Relaxed point defects in CaY2Te4 (P2/m)

Each is one defect in a periodic cell, named by the atoms that it adds and removes. Nearby atoms may have rearranged, and its site needn't be the most stable one. Unless it was free, the lattice is the bulk crystal's, which may come from another functional.

One Te vacancy (Ca8Te31Y16, charge +2), relaxed in r2SCAN+rVV10:
55
Lattice="-5.122 8.772 -7.2697 -5.122 -8.772 -7.2697 -14.9968 0 0.0126" pbc="T T T"
Te -16.353 -2.202 -12.687
Te -20.112 -0.002 -12.717
Te -16.352 2.2 -12.688
Te -8.942 -2.177 -12.635
Te -8.944 2.173 -12.634
Te -12.579 -0.002 -12.476
Y -11.568 -2.488 -11.085
Y -22.439 -0.001 -11.073
Y -11.57 2.487 -11.089
Y -18.877 -2.213 -10.881
Y -15.178 -0.001 -10.878
Y -18.876 2.211 -10.881
Te -10.172 -4.343 -9.168
Te -10.174 4.343 -9.171
Te -6.483 -6.566 -9.065
Te -17.631 -4.393 -9.112
Te -13.899 -2.21 -9.128
Te -6.494 -2.14 -9.135
Te -17.622 0 -9.131
Te -6.492 2.139 -9.137
Te -13.899 2.211 -9.129
Te -17.632 4.394 -9.111
Te -6.483 6.565 -9.066
Ca -12.63 -4.406 -7.252
Ca -20.101 -4.345 -7.28
Ca -20.105 4.343 -7.279
Ca -12.629 4.406 -7.252
Ca -20.097 0 -7.247
Ca -12.8 0.001 -7.165
Te -7.675 -4.23 -5.5
Te -11.307 -2.16 -5.452
Te -11.308 2.158 -5.451
Te -7.672 4.228 -5.496
Te -15.083 -4.395 -5.356
Te -18.77 -2.191 -5.405
Te -7.605 0.001 -5.391
Te -18.77 2.189 -5.404
Te -15.083 4.392 -5.356
Te -15.146 -0.002 -5.343
Y -17.545 -4.378 -3.62
Y -10.102 -4.329 -3.622
Y -13.829 -2.191 -3.592
Y -6.308 -2.14 -3.625
Y -10.076 -0.001 -3.612
Y -2.571 -0.001 -3.599
Y -6.307 2.139 -3.622
Y -13.83 2.189 -3.592
Y -10.099 4.328 -3.623
Y -17.544 4.377 -3.62
Te -8.841 -2.179 -1.824
Te -12.531 0 -1.849
Te -5.003 -0.001 -1.849
Te -8.842 2.179 -1.823
Ca -14.992 -0.002 0.012
Ca -7.424 -0.001 -0.013

One Ca vacancy (Ca7Te32Y16, charge -2), relaxed in r2SCAN+rVV10:
55
Lattice="-5.122 8.772 -7.2697 -5.122 -8.772 -7.2697 -14.9968 0 0.0126" pbc="T T T"
Te -23.895 -2.186 -12.686
Te -16.399 -2.192 -12.691
Te -20.194 0 -12.652
Te -12.708 0 -12.66
Te -23.894 2.189 -12.686
Te -16.401 2.192 -12.691
Y -11.416 -2.155 -10.957
Y -22.716 0.002 -10.954
Y -11.416 2.157 -10.958
Y -18.935 -2.195 -10.888
Y -15.123 0.001 -10.911
Y -18.936 2.196 -10.888
Te -10.174 -4.384 -9.162
Te -17.639 0.002 -9.152
Te -10.175 4.386 -9.163
Te -17.637 -4.382 -9.146
Te -13.957 -2.203 -9.094
Te -6.456 -2.187 -9.104
Te -10.144 0.001 -9.144
Te -13.955 2.206 -9.095
Te -6.457 2.192 -9.106
Te -17.638 4.383 -9.146
Ca -20.121 -4.463 -7.264
Ca -12.616 -4.387 -7.267
Ca -20.12 0.002 -7.264
Ca -12.615 0.001 -7.268
Ca -12.616 4.388 -7.266
Ca -20.12 4.466 -7.262
Te -15.062 -4.385 -5.375
Te -7.603 -4.382 -5.39
Te -18.784 -2.189 -5.438
Te -11.281 -2.204 -5.436
Te -15.089 0.001 -5.397
Te -7.6 0.001 -5.383
Te -18.784 2.189 -5.437
Te -11.28 2.204 -5.436
Te -15.061 4.384 -5.375
Te -7.602 4.383 -5.389
Y -17.556 -4.384 -3.63
Y -10.058 -4.386 -3.631
Y -13.823 -2.155 -3.578
Y -6.302 -2.195 -3.648
Y -17.519 0 -3.577
Y -10.114 0 -3.618
Y -13.821 2.155 -3.577
Y -6.302 2.197 -3.648
Y -17.556 4.386 -3.629
Y -10.058 4.386 -3.63
Te -1.346 -2.185 -1.854
Te -12.534 0 -1.873
Te -5.043 0.002 -1.887
Te -1.346 2.186 -1.853
Te -8.835 -2.192 -1.841
Te -8.835 2.193 -1.841
Ca -7.495 0 0.003

One Y vacancy (Ca8Te32Y15, charge -3), relaxed in r2SCAN+rVV10:
55
Lattice="-5.122 8.772 -7.2697 -5.122 -8.772 -7.2697 -14.9968 0 0.0126" pbc="T T T"
Ca -17.744 0.002 -14.493
Ca -25.171 0.001 -14.445
Te -16.382 -2.205 -12.692
Te -20.166 0.001 -12.672
Te -12.723 0 -12.658
Te -16.382 2.206 -12.69
Y -15.179 -4.378 -10.901
Y -22.679 -4.283 -10.894
Y -19.01 -2.133 -10.919
Y -11.349 -2.135 -10.882
Y -15.18 0 -10.899
Y -19.01 2.136 -10.916
Y -11.35 2.135 -10.882
Y -22.679 4.285 -10.894
Y -15.179 4.381 -10.901
Te -17.64 -4.381 -9.179
Te -17.639 4.384 -9.177
Te -10.156 -4.406 -9.133
Te -13.978 -2.206 -9.107
Te -6.437 -2.233 -9.098
Te -17.638 0 -9.141
Te -10.192 0.002 -9.127
Te -13.979 2.208 -9.107
Te -6.437 2.235 -9.097
Te -10.157 4.408 -9.136
Ca -5.19 0.001 -7.354
Ca -20.117 -4.385 -7.259
Ca -12.619 -4.386 -7.265
Ca -12.616 0 -7.307
Ca -20.117 4.386 -7.259
Ca -12.619 4.387 -7.264
Te -18.8 -6.537 -5.434
Te -15.081 -4.365 -5.396
Te -7.597 -4.39 -5.355
Te -18.776 -2.177 -5.408
Te -11.287 -2.187 -5.421
Te -15.078 0 -5.374
Te -7.602 0.001 -5.372
Te -18.776 2.178 -5.408
Te -11.286 2.188 -5.421
Te -15.082 4.366 -5.396
Te -7.595 4.39 -5.355
Te -18.801 6.538 -5.435
Y -13.817 -2.206 -3.613
Y -6.301 -2.205 -3.647
Y -17.556 0 -3.624
Y -10.058 0.001 -3.629
Y -13.816 2.206 -3.614
Y -6.299 2.207 -3.647
Te -1.341 -2.177 -1.85
Te -12.516 0.002 -1.888
Te -5.038 0 -1.887
Te -1.341 2.179 -1.852
Te -8.829 -2.187 -1.839
Te -8.829 2.191 -1.842

One interstitial Te atom (Ca8Te33Y16, charge -2), loosely relaxed in r2SCAN+rVV10:
57
Lattice="-5.122 8.772 -7.2697 -5.122 -8.772 -7.2697 -14.9968 0 0.0126" pbc="T T T"
Ca -17.636 0.003 -14.456
Te -16.353 -2.194 -12.58
Te -20.123 -0.079 -12.566
Te -12.723 0.001 -12.6
Te -16.321 2.13 -12.553
Y -22.65 0.024 -10.97
Y -11.392 -2.194 -10.915
Y -11.419 2.228 -10.883
Y -15.143 -4.37 -10.753
Y -18.888 -2.191 -10.774
Y -15.145 -0.015 -10.757
Y -15.233 4.385 -10.775
Y -18.833 2.067 -10.652
Te -10.097 -4.397 -9.183
Te -10.095 0.009 -9.186
Te -6.543 2.245 -9.175
Te -10.094 4.378 -9.173
Te -6.529 -2.192 -9.135
Te -17.741 4.479 -9.133
Te -13.911 -6.604 -9.02
Te -17.591 -4.297 -8.958
Te -13.826 -2.191 -9.022
Te -17.587 -0.09 -8.958
Te -13.911 2.216 -9.021
Te -14.113 6.579 -8.894
Ca -5.333 -4.445 -7.293
Ca -5.329 0.058 -7.291
Ca -5.226 4.415 -7.326
Ca -12.46 -4.444 -7.216
Ca -12.455 0.059 -7.215
Ca -12.513 4.381 -7.188
Te -16.279 -2.194 -5.919
Te -18.831 -6.592 -5.505
Te -18.834 2.206 -5.5
Te -18.777 6.576 -5.469
Te -14.813 -4.97 -5.38
Te -11.264 -2.194 -5.386
Te -4.451 -2.196 -5.408
Te -14.808 0.584 -5.378
Te -7.716 -4.403 -5.283
Te -7.717 0.015 -5.283
Te -11.196 2.256 -5.282
Te -7.601 4.382 -5.328
Te -15 4.465 -5.295
Y -17.477 -4.228 -4.009
Y -17.475 -0.162 -4.014
Y -13.997 -2.192 -3.913
Y -17.528 4.36 -3.697
Y -6.298 2.154 -3.611
Y -10.11 -0.001 -3.504
Y -6.494 -2.194 -3.391
Y -13.706 2.322 -3.387
Te -1.405 -2.193 -1.915
Te -12.618 -0.091 -1.866
Te -4.97 0.007 -1.904
Te -1.415 2.139 -1.908
Ca -0.103 -0.031 -0.057

One interstitial Te atom (Ca8Te33Y16, charge -1, atomic moments summing to 0.6 μB), loosely relaxed in r2SCAN+rVV10:
57
Lattice="-5.122 8.772 -7.2697 -5.122 -8.772 -7.2697 -14.9968 0 0.0126" pbc="T T T"
Ca -17.653 -0.005 -14.48
Te -16.372 -2.192 -12.598
Te -20.139 -0.092 -12.567
Te -12.735 0.012 -12.616
Te -16.367 2.146 -12.577
Y -11.395 -2.192 -10.933
Y -22.666 0.02 -10.94
Y -11.423 2.225 -10.887
Y -15.152 -4.375 -10.795
Y -18.893 -2.194 -10.772
Y -15.152 -0.01 -10.795
Y -15.219 4.381 -10.805
Y -18.857 2.069 -10.677
Te -10.128 -4.39 -9.173
Te -10.127 0.005 -9.174
Te -10.097 4.392 -9.184
Te -13.844 -2.192 -9.077
Te -6.523 -2.191 -9.117
Te -6.538 2.244 -9.146
Te -17.717 4.44 -9.12
Te -13.923 -6.601 -9.048
Te -17.6 -4.315 -8.97
Te -17.598 -0.073 -8.968
Te -13.923 2.215 -9.048
Te -14.08 6.58 -8.944
Ca -5.3 -4.435 -7.283
Ca -5.297 0.048 -7.281
Ca -5.201 4.396 -7.286
Ca -12.521 -4.422 -7.223
Ca -12.519 0.038 -7.223
Ca -12.531 4.392 -7.211
Te -15.924 -2.204 -5.869
Te -18.827 -6.579 -5.47
Te -14.978 -5.055 -5.457
Te -14.977 0.66 -5.453
Te -18.826 2.192 -5.466
Te -18.764 6.578 -5.459
Te -11.298 -2.194 -5.382
Te -4.281 -2.195 -5.422
Te -7.696 -4.39 -5.314
Te -7.696 0.004 -5.312
Te -11.244 2.238 -5.308
Te -7.611 4.372 -5.344
Te -15.018 4.476 -5.299
Y -17.485 -4.255 -3.896
Y -17.484 -0.137 -3.897
Y -13.902 -2.19 -3.73
Y -17.543 4.365 -3.669
Y -6.299 2.16 -3.615
Y -6.463 -2.192 -3.471
Y -10.097 0.005 -3.534
Y -13.735 2.317 -3.412
Te -1.395 -2.194 -1.858
Te -4.973 -0.006 -1.914
Te -1.415 2.14 -1.879
Te -12.593 -0.05 -1.85
Ca -0.08 -0.012 -0.016

One interstitial Ca atom (Ca9Te32Y16, charge +2), relaxed in r2SCAN+rVV10:
57
Lattice="-5.122 8.772 -7.2697 -5.122 -8.772 -7.2697 -14.9968 0 0.0126" pbc="T T T"
Ca -25.197 0 -14.513
Ca -17.701 -0.001 -14.513
Te -16.349 -2.194 -12.667
Te -23.853 2.212 -12.684
Te -16.357 2.183 -12.662
Te -20.159 0.027 -12.63
Te -12.658 -0.009 -12.647
Y -18.917 -2.188 -10.925
Y -11.303 -2.192 -10.936
Y -22.634 0.004 -10.897
Y -15.095 0.018 -10.93
Y -18.885 2.194 -10.877
Y -11.388 2.194 -10.885
Y -15.141 4.382 -10.862
Y -7.684 4.365 -10.836
Te -10.081 -4.38 -9.151
Te -10.079 -0.004 -9.152
Te -13.92 -6.56 -9.073
Te -17.608 -4.381 -9.112
Te -13.834 -2.192 -9.112
Te -6.418 -2.191 -9.107
Te -17.607 0.001 -9.109
Te -13.919 2.175 -9.075
Te -6.417 2.202 -9.107
Te -17.617 4.362 -9.126
Te -10.12 4.398 -9.122
Te -13.973 6.58 -9.04
Ca -12.486 -4.415 -7.253
Ca -12.486 0.027 -7.252
Ca -5.167 -4.407 -7.246
Ca -16.324 -2.189 -7.239
Ca -5.169 0.026 -7.247
Ca -20.075 4.388 -7.243
Ca -12.578 4.386 -7.245
Te -15.047 -4.38 -5.375
Te -11.234 -2.194 -5.398
Te -3.814 -2.19 -5.383
Te -15.045 -0.002 -5.377
Te -18.731 2.174 -5.414
Te -11.235 2.204 -5.393
Te -15.032 4.361 -5.358
Te -7.536 4.394 -5.376
Te -18.687 6.58 -5.445
Te -7.576 -4.381 -5.35
Te -7.578 -0.007 -5.349
Y -9.972 4.369 -3.659
Y -13.728 -2.192 -3.563
Y -6.354 -2.193 -3.561
Y -10.022 0.004 -3.592
Y -2.56 0.024 -3.564
Y -13.762 2.193 -3.606
Y -6.266 2.192 -3.616
Y -17.512 4.383 -3.628
Te -12.495 0.026 -1.855
Te -5 -0.008 -1.852
Te -1.303 -2.192 -1.839
Te -1.293 2.19 -1.835

One interstitial Y atom (Ca8Te32Y17, charge +3), loosely relaxed in r2SCAN+rVV10:
57
Lattice="-5.122 8.772 -7.2697 -5.122 -8.772 -7.2697 -14.9968 0 0.0126" pbc="T T T"
Ca -25.183 -0.023 -14.501
Ca -17.69 -0.023 -14.501
Te -23.844 2.196 -12.675
Te -16.342 -2.206 -12.632
Te -20.136 0.01 -12.602
Te -12.643 -0.038 -12.63
Te -16.359 2.163 -12.642
Y -18.911 -2.202 -10.902
Y -11.272 -2.21 -10.92
Y -22.624 -0.011 -10.88
Y -15.067 0.015 -10.93
Y -18.878 2.178 -10.867
Y -11.378 2.177 -10.871
Y -15.13 4.366 -10.851
Y -7.689 4.341 -10.812
Te -13.908 -6.576 -9.062
Te -10.064 -4.399 -9.133
Te -13.847 -2.205 -9.067
Te -6.403 -2.205 -9.086
Te -10.064 -0.022 -9.134
Te -21.395 2.192 -9.088
Te -13.911 2.159 -9.056
Te -17.62 4.343 -9.131
Te -10.113 4.39 -9.114
Te -17.573 -4.378 -9.05
Te -17.571 -0.034 -9.048
Te -13.967 6.564 -9.025
Ca -12.451 -4.442 -7.247
Ca -5.182 -4.435 -7.227
Y -16.312 -2.201 -7.229
Ca -12.449 0.025 -7.241
Ca -5.184 0.026 -7.227
Ca -20.064 4.38 -7.228
Ca -12.566 4.377 -7.23
Te -15.06 -4.376 -5.412
Te -18.776 -2.204 -5.391
Te -11.231 -2.211 -5.388
Te -15.059 -0.035 -5.41
Te -18.718 2.159 -5.403
Te -11.23 2.194 -5.367
Te -7.521 4.39 -5.358
Te -18.67 6.563 -5.43
Te -7.57 -4.397 -5.337
Te -7.572 -0.02 -5.336
Te -15.004 4.344 -5.324
Y -9.944 4.348 -3.658
Y -13.716 -2.209 -3.556
Y -10.008 -0.013 -3.579
Y -13.748 2.179 -3.589
Y -6.254 2.178 -3.604
Y -17.5 4.369 -3.61
Y -6.362 -2.207 -3.548
Y -2.566 0.017 -3.538
Te -12.494 0.01 -1.859
Te -16.287 -2.209 -1.834
Te -4.991 -0.031 -1.842
Te -16.271 2.168 -1.817

Te in place of one Ca atom (Ca7Te33Y16, charge -2), relaxed in r2SCAN+rVV10:
56
Lattice="-5.122 8.772 -7.2697 -5.122 -8.772 -7.2697 -14.9968 0 0.0126" pbc="T T T"
Ca -17.73 -0.013 -14.518
Te -16.394 -2.209 -12.668
Te -20.187 -0.027 -12.655
Te -16.386 2.19 -12.684
Te -12.796 0.022 -12.59
Y -11.471 -2.14 -10.98
Y -22.73 0.013 -10.982
Y -18.937 -2.229 -10.885
Y -15.178 -0.008 -10.853
Y -18.927 2.181 -10.906
Y -11.441 2.162 -10.942
Y -15.16 4.388 -10.882
Te -10.171 -4.308 -9.23
Te -10.162 -0.004 -9.162
Te -10.132 4.341 -9.17
Te -17.626 -4.388 -9.089
Te -13.964 -2.216 -9.078
Te -6.48 -2.129 -9.145
Te -17.661 -0.019 -9.134
Te -6.455 2.141 -9.141
Te -13.955 2.202 -9.071
Te -17.606 4.324 -9.126
Te -6.463 6.168 -9.128
Te -6.668 -5.959 -9.01
Ca -12.577 -4.396 -7.285
Ca -20.1 0 -7.274
Ca -12.623 -0.003 -7.237
Ca -20.063 4.291 -7.211
Ca -12.585 4.366 -7.249
Ca -20.023 -4.238 -7.15
Te -18.833 -6.635 -5.497
Te -18.866 6.695 -5.548
Te -15.022 -4.381 -5.389
Te -7.576 -4.339 -5.355
Te -11.276 -2.222 -5.43
Te -18.71 -2.12 -5.362
Te -7.511 -0.012 -5.386
Te -18.734 2.15 -5.399
Te -7.609 4.351 -5.39
Te -15.071 -0.007 -5.309
Te -11.385 2.177 -5.32
Te -15.001 4.287 -5.309
Y -17.584 -4.511 -3.762
Y -17.622 4.573 -3.849
Y -10.012 -0.012 -3.697
Y -6.253 -2.193 -3.593
Y -6.274 2.206 -3.629
Y -10.066 4.353 -3.607
Y -13.781 -2.174 -3.514
Y -2.487 0.028 -3.479
Y -13.91 2.016 -3.282
Te -8.772 -2.208 -1.832
Te -12.237 -0.137 -1.824
Te -5.015 0.023 -1.827
Te -8.793 2.175 -1.842
Te -15.745 0.208 -1.169

Te in place of one Ca atom (Ca7Te33Y16, charge -4), relaxed in r2SCAN+rVV10:
56
Lattice="-5.122 8.772 -7.2697 -5.122 -8.772 -7.2697 -14.9968 0 0.0126" pbc="T T T"
Te -9.021 -2.085 -12.784
Te -9.015 2.093 -12.775
Te -16.413 -2.203 -12.69
Te -12.771 0.002 -12.674
Te -16.414 2.204 -12.689
Te -20.193 -0.001 -12.635
Y -11.466 -2.148 -10.98
Y -7.758 -0.003 -10.976
Y -11.464 2.146 -10.976
Y -15.207 -4.411 -10.875
Y -18.946 -2.216 -10.887
Y -15.144 0.001 -10.919
Y -18.946 2.219 -10.887
Y -15.207 4.413 -10.873
Te -10.198 -4.292 -9.213
Te -6.465 -2.126 -9.15
Te -17.628 0 -9.175
Te -10.196 4.291 -9.21
Te -6.82 -6.089 -9.099
Te -17.635 -4.345 -9.063
Te -13.991 -2.192 -9.095
Te -10.203 -0.003 -9.143
Te -6.464 2.123 -9.148
Te -13.99 2.194 -9.094
Te -17.635 4.348 -9.062
Te -6.817 6.095 -9.106
Ca -12.6 -4.373 -7.294
Ca -20.037 -0.005 -7.287
Ca -12.601 4.374 -7.293
Ca -5.147 -4.348 -7.24
Ca -12.68 0 -7.212
Ca -5.15 4.348 -7.247
Te -7.639 -4.348 -5.369
Te -18.729 -2.153 -5.402
Te -11.392 -2.212 -5.368
Te -7.443 -0.005 -5.424
Te -18.732 2.145 -5.408
Te -11.393 2.211 -5.367
Te -7.64 4.346 -5.374
Te -14.977 -4.306 -5.308
Te -15.081 0.001 -5.266
Te -14.976 4.308 -5.311
Y -17.592 -4.524 -3.836
Y -9.976 0 -3.842
Y -17.596 4.52 -3.848
Y -6.234 -2.212 -3.633
Y -6.238 2.21 -3.636
Y -13.871 -2.007 -3.21
Y -2.335 0.004 -3.2
Y -13.871 2.017 -3.216
Te -8.756 -2.214 -1.883
Te -8.757 2.217 -1.885
Te -11.891 0.004 -1.767
Te -5.064 0.002 -1.828
Te -14.999 0.006 -1.229
Ca -7.535 0.001 -0.008

Te in place of one Ca atom (Ca7Te33Y16, charge -1, atomic moments summing to 0.6 μB), relaxed in r2SCAN+rVV10:
56
Lattice="-5.122 8.772 -7.2697 -5.122 -8.772 -7.2697 -14.9968 0 0.0126" pbc="T T T"
Ca -17.73 -0.008 -14.51
Te -16.395 -2.211 -12.678
Te -20.198 -0.018 -12.656
Te -16.388 2.196 -12.689
Te -12.769 0.014 -12.639
Y -11.457 -2.146 -10.98
Y -22.731 0.008 -10.973
Y -11.439 2.163 -10.955
Y -18.935 -2.205 -10.886
Y -15.171 -0.005 -10.885
Y -18.931 2.174 -10.899
Y -15.164 4.382 -10.887
Te -10.155 -4.327 -9.208
Te -10.167 -0.002 -9.164
Te -10.144 4.343 -9.166
Te -17.628 -4.383 -9.105
Te -13.957 -2.206 -9.093
Te -6.478 -2.142 -9.137
Te -17.646 -0.013 -9.138
Te -6.466 2.142 -9.133
Te -13.955 2.194 -9.085
Te -17.62 4.343 -9.129
Te -6.507 6.174 -9.085
Te -6.623 -6.054 -8.999
Ca -12.586 -4.391 -7.279
Ca -20.105 -0.001 -7.271
Ca -12.62 -0.005 -7.254
Ca -12.595 4.37 -7.259
Ca -20.058 4.271 -7.196
Ca -20.023 -4.233 -7.148
Te -18.826 -6.635 -5.498
Te -18.847 6.673 -5.535
Te -15.046 -4.392 -5.392
Te -7.578 -4.334 -5.359
Te -11.288 -2.21 -5.413
Te -7.544 -0.006 -5.373
Te -18.73 2.131 -5.369
Te -11.341 2.183 -5.361
Te -7.598 4.344 -5.38
Te -18.717 -2.111 -5.338
Te -15.077 -0.004 -5.305
Te -15.035 4.329 -5.347
Y -17.603 -4.52 -3.755
Y -17.628 4.558 -3.817
Y -10.015 -0.008 -3.678
Y -13.81 -2.216 -3.553
Y -6.266 -2.191 -3.583
Y -6.275 2.197 -3.611
Y -10.055 4.369 -3.613
Y -2.453 0.019 -3.438
Y -13.856 2.129 -3.449
Te -8.823 -2.191 -1.819
Te -12.372 -0.072 -1.803
Te -4.999 0.014 -1.812
Te -8.821 2.174 -1.831
Te -15.554 0.145 -1.111

Te in place of one Ca atom (Ca7Te33Y16, charge -3, atomic moments summing to 0.6 μB), relaxed in r2SCAN+rVV10:
56
Lattice="-5.122 8.772 -7.2697 -5.122 -8.772 -7.2697 -14.9968 0 0.0126" pbc="T T T"
Te -9.004 -2.113 -12.773
Te -16.417 -2.21 -12.691
Te -12.756 0.005 -12.693
Te -8.986 2.125 -12.739
Te -16.421 2.21 -12.692
Te -20.193 -0.004 -12.633
Y -11.471 -2.147 -10.984
Y -7.752 -0.004 -10.971
Y -11.468 2.149 -10.975
Y -15.205 -4.406 -10.877
Y -18.945 -2.214 -10.881
Y -15.143 0.001 -10.933
Y -18.948 2.213 -10.883
Y -15.21 4.407 -10.878
Te -10.219 -4.297 -9.203
Te -17.627 -0.001 -9.171
Te -10.201 -0.003 -9.151
Te -10.206 4.303 -9.196
Te -6.856 -6.178 -9.066
Te -17.641 -4.367 -9.067
Te -13.996 -2.19 -9.1
Te -6.472 -2.149 -9.135
Te -6.471 2.13 -9.132
Te -13.994 2.193 -9.098
Te -17.643 4.358 -9.071
Te -6.77 6.193 -9.075
Ca -12.628 -4.374 -7.285
Ca -20.042 -0.008 -7.286
Ca -12.62 4.375 -7.286
Ca -5.149 -4.366 -7.237
Ca -12.667 -0.001 -7.235
Ca -5.149 4.343 -7.238
Te -7.639 -4.35 -5.373
Te -18.727 -2.151 -5.396
Te -11.394 -2.208 -5.372
Te -7.476 -0.003 -5.435
Te -18.733 2.137 -5.399
Te -11.383 2.206 -5.371
Te -7.642 4.346 -5.377
Te -15.005 -4.311 -5.303
Te -15.073 0.002 -5.286
Te -15.007 4.317 -5.314
Y -17.595 -4.498 -3.767
Y -9.973 -0.002 -3.831
Y -17.605 4.505 -3.798
Y -6.244 -2.213 -3.639
Y -6.247 2.21 -3.637
Y -13.875 -2.042 -3.278
Y -2.354 0.001 -3.284
Y -13.864 2.071 -3.305
Te -8.766 -2.202 -1.886
Te -8.781 2.193 -1.884
Te -5.053 -0.002 -1.85
Te -11.932 -0.09 -1.729
Te -14.784 0.141 -1.216
Ca -7.514 -0.003 -0.002

Te in place of one Y atom (Ca8Te33Y15, charge -1), relaxed in r2SCAN+rVV10:
56
Lattice="-5.122 8.772 -7.2697 -5.122 -8.772 -7.2697 -14.9968 0 0.0126" pbc="T T T"
Ca -25.194 0.036 -14.485
Ca -17.709 -0.015 -14.49
Te -12.878 -0.17 -12.854
Te -16.374 -2.179 -12.639
Te -20.163 -0.013 -12.624
Te -16.351 2.182 -12.647
Te -11.976 2.251 -11.402
Y -7.728 0.061 -10.958
Y -22.654 -4.371 -10.876
Y -15.181 -4.374 -10.881
Y -18.914 -2.182 -10.873
Y -11.446 -2.213 -10.936
Y -18.908 2.19 -10.867
Y -15.062 0.135 -10.739
Y -15.009 4.203 -10.746
Te -10.386 0.192 -9.457
Te -10.378 4.217 -9.445
Te -10.159 -4.365 -9.169
Te -6.465 -6.579 -9.074
Te -17.633 -4.388 -9.136
Te -13.938 -2.205 -9.078
Te -6.487 -2.171 -9.099
Te -17.67 -0.033 -9.132
Te -6.482 2.194 -9.102
Te -17.648 4.4 -9.138
Te -13.932 6.573 -9.08
Te -6.491 6.553 -9.088
Te -14.5 2.172 -8.521
Ca -20.117 0.005 -7.266
Ca -12.596 0.015 -7.26
Ca -20.101 4.375 -7.271
Ca -12.608 4.35 -7.255
Ca -20.065 -4.427 -7.214
Ca -12.58 -4.381 -7.217
Te -18.417 -6.581 -5.628
Te -7.752 -4.155 -5.616
Te -15.036 -4.379 -5.352
Te -18.762 -2.174 -5.427
Te -11.253 -2.223 -5.359
Te -7.61 0.026 -5.406
Te -18.764 2.19 -5.402
Te -11.262 2.186 -5.393
Te -7.606 4.371 -5.412
Te -18.764 6.561 -5.428
Te -15.074 -0.042 -5.304
Te -15.078 4.409 -5.313
Y -17.59 -4.444 -3.677
Y -6.314 -2.149 -3.659
Y -13.784 -2.216 -3.591
Y -17.527 -0.015 -3.605
Y -10.063 -0.025 -3.606
Y -13.801 2.187 -3.602
Y -6.309 2.198 -3.636
Te -12.51 -0.004 -1.857
Te -5.032 -0.003 -1.892
Te -8.811 2.189 -1.81

Te in place of one Y atom (Ca8Te33Y15, charge -3), loosely relaxed in r2SCAN+rVV10:
56
Lattice="-5.122 8.772 -7.2697 -5.122 -8.772 -7.2697 -14.9968 0 0.0126" pbc="T T T"
Ca -17.739 -0.011 -14.489
Ca -25.05 0.093 -14.297
Te -20.144 0.056 -12.673
Te -16.341 2.178 -12.674
Te -12.708 -0.037 -12.612
Te -8.79 1.145 -11.444
Y -19.045 -2.104 -10.97
Y -22.702 4.069 -10.995
Y -7.678 -4.347 -10.889
Y -11.363 -2.215 -10.861
Y -15.182 -0.052 -10.892
Y -18.932 2.138 -10.862
Y -15.183 4.364 -10.879
Y -11.497 2.081 -10.7
Te -17.676 -4.313 -9.271
Te -6.498 -2.142 -9.181
Te -10.148 -4.46 -9.114
Te -13.986 -2.26 -9.096
Te -17.619 -0.058 -9.129
Te -17.578 4.372 -9.109
Te -10.139 4.368 -9.114
Te -6.458 6.531 -9.078
Te -13.932 6.557 -9.098
Te -21.285 2.246 -8.986
Te -14.069 2.159 -9.006
Te -10.271 -0.142 -8.922
Ca -5.235 -4.249 -7.377
Ca -20.142 -0.036 -7.302
Ca -12.597 -4.42 -7.244
Ca -12.732 -0.059 -7.215
Ca -20.08 4.367 -7.223
Ca -12.613 4.362 -7.247
Te -18.028 -6.145 -6.445
Te -18.765 -2.229 -5.374
Te -11.275 -2.226 -5.392
Te -7.578 -0.057 -5.357
Te -18.757 2.114 -5.363
Te -11.3 2.148 -5.415
Te -15.086 4.34 -5.389
Te -18.807 6.435 -5.412
Te -11.259 6.546 -5.432
Te -7.527 -4.501 -5.294
Te -14.954 -4.343 -5.306
Te -15.107 -0.046 -5.306
Te -7.585 4.339 -5.342
Y -6.268 -2.247 -3.614
Y -2.557 -0.075 -3.553
Y -10.046 -0.032 -3.63
Y -13.827 2.177 -3.604
Y -6.29 2.152 -3.63
Y -10.049 4.356 -3.645
Y -13.808 -2.227 -3.524
Te -12.489 -0.034 -1.903
Te -5.042 -0.037 -1.842
Te -1.335 2.148 -1.812
Te -8.836 2.17 -1.831

Te in place of one Y atom (Ca8Te33Y15, charge -2, atomic moments summing to 0.6 μB), loosely relaxed in r2SCAN+rVV10:
56
Lattice="-5.122 8.772 -7.2697 -5.122 -8.772 -7.2697 -14.9968 0 0.0126" pbc="T T T"
Ca -17.733 -0.021 -14.495
Ca -25.121 -0.008 -14.438
Te -20.14 0.011 -12.677
Te -16.332 2.177 -12.693
Te -12.635 0.016 -12.582
Te -8.608 1.112 -11.199
Y -22.716 4.195 -10.952
Y -7.679 -4.33 -10.891
Y -11.376 -2.238 -10.874
Y -19.02 -2.124 -10.944
Y -15.174 -0.045 -10.896
Y -18.927 2.116 -10.919
Y -15.181 4.363 -10.886
Y -11.44 2.115 -10.667
Te -17.671 -4.358 -9.217
Te -6.489 -2.151 -9.165
Te -10.147 -4.461 -9.122
Te -13.984 -2.25 -9.102
Te -17.618 -0.037 -9.134
Te -17.615 4.353 -9.147
Te -10.129 4.402 -9.088
Te -6.469 6.538 -9.103
Te -14.031 2.168 -9.022
Te -21.325 2.26 -9.016
Te -10.254 -0.182 -8.908
Ca -5.226 -4.263 -7.359
Ca -12.602 -4.425 -7.262
Ca -20.141 -0.041 -7.304
Ca -12.739 -0.048 -7.21
Ca -20.075 4.402 -7.214
Ca -12.623 4.374 -7.234
Te -18.104 -6.277 -6.311
Te -15.015 -4.366 -5.352
Te -18.776 -2.213 -5.385
Te -11.277 -2.228 -5.413
Te -7.583 -0.053 -5.37
Te -18.769 2.142 -5.391
Te -11.298 2.151 -5.419
Te -15.089 4.35 -5.382
Te -7.593 4.343 -5.362
Te -18.802 6.503 -5.406
Te -11.245 6.544 -5.422
Te -7.512 -4.51 -5.28
Te -15.123 -0.04 -5.328
Y -13.818 -2.235 -3.578
Y -6.287 -2.228 -3.612
Y -10.048 -0.034 -3.637
Y -2.571 -0.041 -3.582
Y -13.828 2.175 -3.615
Y -6.3 2.159 -3.637
Y -10.056 4.35 -3.635
Te -12.504 -0.052 -1.923
Te -5.037 -0.026 -1.852
Te -8.829 -2.215 -1.829
Te -8.841 2.159 -1.833
Te -1.338 2.16 -1.819
